Relaxed crystal structures

Na6NiO4 (Cc), relaxed in r2SCAN+U:
{"group": "Cc", "cell": {"a": 7.527, "b": 13.073, "c": 5.803, "beta": 90.01}, "sites": [["Na", "4a", 0, 0.0374, 0], ["Na", "4a", 0.0007, 0.3568, 0.3281], ["Na", "4a", 0.2023, 0.2342, 0.0007], ["Na", "4a", 0.2136, 0.4284, 0.8269], ["Na", "4a", 0.289, 0.0714, 0.3287], ["Na", "4a", 0.3074, 0.2693, 0.4928], ["Ni", "4a", 0.0063, 0.1654, 0.6091], ["O", "4a", 0.2208, 0.0918, 0.7205], ["O", "4a", 0.2841, 0.4045, 0.2152], ["O", "4a", 0.497, 0.1895, 0.2156], ["O", "4a", 0.4973, 0.3315, 0.7693]]}

Ni(ClO4)2 (Pa-3), relaxed in r2SCAN+U:
{"group": "Pa-3", "cell": {"a": 7.965}, "sites": [["Ni", "4a", 0, 0, 0], ["Cl", "8c", 0.3551, 0.3551, 0.3551], ["O", "8c", 0.2528, 0.2528, 0.2528], ["O", "24d", 0.4609, 0.4673, 0.2559]]}

Na4NiO3 (Cc), relaxed in r2SCAN+U:
{"group": "Cc", "cell": {"a": 6.225, "b": 10.722, "c": 7.969, "beta": 119.06}, "sites": [["Ni", "4a", 0.333, 0.3172, 0], ["O", "4a", 0.0939, 0.3476, 0.0681], ["O", "4a", 0.5124, 0.4733, 0.0294], ["O", "4a", 0.5194, 0.1871, -0.0151], ["Na", "4a", 0.2845, -0.0039, 0.89], ["Na", "4a", 0.3602, 0.6754, 0.9009], ["Na", "4a", 0.8206, 0.3247, 0.1667], ["Na", "4a", 0.2723, 0.5377, 0.1761]]}

Na4NiO3 (Cc), relaxed in r2SCAN+U:
{"group": "Cc", "cell": {"a": 10.849, "b": 5.74, "c": 8.067, "beta": 113.31}, "sites": [["Na", "4a", 0, 0.1588, 0], ["Na", "4a", 0.0949, 0.34, 0.6863], ["Na", "4a", 0.1944, 0.213, 0.402], ["Na", "4a", 0.2729, 0.3357, 0.0893], ["Ni", "4a", 0.3668, 0.1553, 0.7926], ["O", "4a", 0.031, 0.4902, 0.3982], ["O", "4a", 0.2014, 0.0031, 0.6639], ["O", "4a", 0.3203, 0.4503, 0.8508]]}

K3NiO4 (Fmm2), relaxed in r2SCAN+U:
{"group": "Fmm2", "cell": {"a": 8.119, "b": 10.094, "c": 6.661}, "sites": [["K", "4a", 0, 0, 0], ["K", "8b", 0.25, 0.25, 0.116], ["Ni", "4a", 0, 0, 0.4947], ["O", "8c", 0, 0.1505, 0.3544], ["O", "8d", 0.1737, 0, 0.6536]]}

Na5NiO4 (Pbca), relaxed in r2SCAN+U:
{"group": "Pbca", "cell": {"a": 10.385, "b": 10.087, "c": 10.534}, "sites": [["Ni", "8c", 0.1476, 0.1128, 0.1316], ["O", "8c", 0.2414, 0.0021, 0.0232], ["O", "8c", 0.0268, 0.2254, 0.0507], ["O", "8c", 0.0533, 0.0012, 0.2451], ["O", "8c", 0.2472, 0.2197, 0.2398], ["Na", "8c", 0.122, 0.3955, 0.1645], ["Na", "8c", 0.118, 0.143, 0.4004], ["Na", "8c", 0.8818, 0.0807, 0.1424], ["Na", "8c", 0.1067, 0.8318, 0.1154], ["Na", "8c", 0.3468, 0.3588, 0.3855]]}

Na5NiO4 (Pbca), relaxed in r2SCAN+U:
{"group": "Pbca", "cell": {"a": 5.896, "b": 17.848, "c": 10.182}, "sites": [["Na", "8c", 0.0692, 0.1386, 0.2036], ["Na", "8c", 0.076, 0.0655, 0.9408], ["Na", "8c", 0.0858, 0.5014, 0.159], ["Na", "8c", 0.1068, 0.6706, 0.83], ["Na", "8c", 0.1095, 0.7489, 0.5827], ["Ni", "8c", 0.1734, 0.1244, 0.4605], ["O", "8c", 0.1402, 0.6206, 0.0503], ["O", "8c", 0.196, 0.5454, 0.3691], ["O", "8c", 0.2364, 0.7123, 0.3732], ["O", "8c", 0.2404, 0.6254, 0.6376]]}

Na4NiO3 (C2/m), relaxed in r2SCAN+U:
{"group": "C2/m", "cell": {"a": 6.477, "b": 10.253, "c": 7.816, "beta": 125.2}, "sites": [["Ni", "4i", 0.2723, 0, 0.1376], ["O", "4g", 0, 0.1199, 0], ["O", "8j", 0.5086, 0.143, 0.2662], ["Na", "8j", 0.2299, 0.3241, 0.1193], ["Na", "8j", 0.2403, 0.1531, 0.3817]]}

Na4NiO3 (C2/m), relaxed in r2SCAN+U:
{"group": "C2/m", "cell": {"a": 6.518, "b": 10.561, "c": 7.845, "beta": 123.83}, "sites": [["Ni", "4i", 0.2695, 0, 0.134], ["O", "4i", -0.009, 0, 0.1764], ["O", "8j", 0.4724, 0.1569, 0.2504], ["Na", "8j", 0.239, 0.3367, 0.1445], ["Na", "8j", 0.2445, 0.1443, 0.4053]]}

Na4NiO3 (P21/c), relaxed in r2SCAN+U:
{"group": "P2_1/a", "cell": {"a": 6.504, "b": 10.789, "c": 7.759, "beta": 124.78}, "sites": [["Ni", "4e", 0.2719, -0.0027, 0.1374], ["O", "4e", -0.0136, -0.0023, 0.1753], ["O", "4e", 0.4537, 0.1616, 0.2362], ["O", "4e", 0.4773, -0.1574, 0.2532], ["Na", "4e", 0.2296, 0.3413, 0.1382], ["Na", "4e", 0.2451, -0.3341, 0.1413], ["Na", "4e", 0.231, 0.149, 0.3927], ["Na", "4e", 0.2501, -0.1436, 0.4118]]}
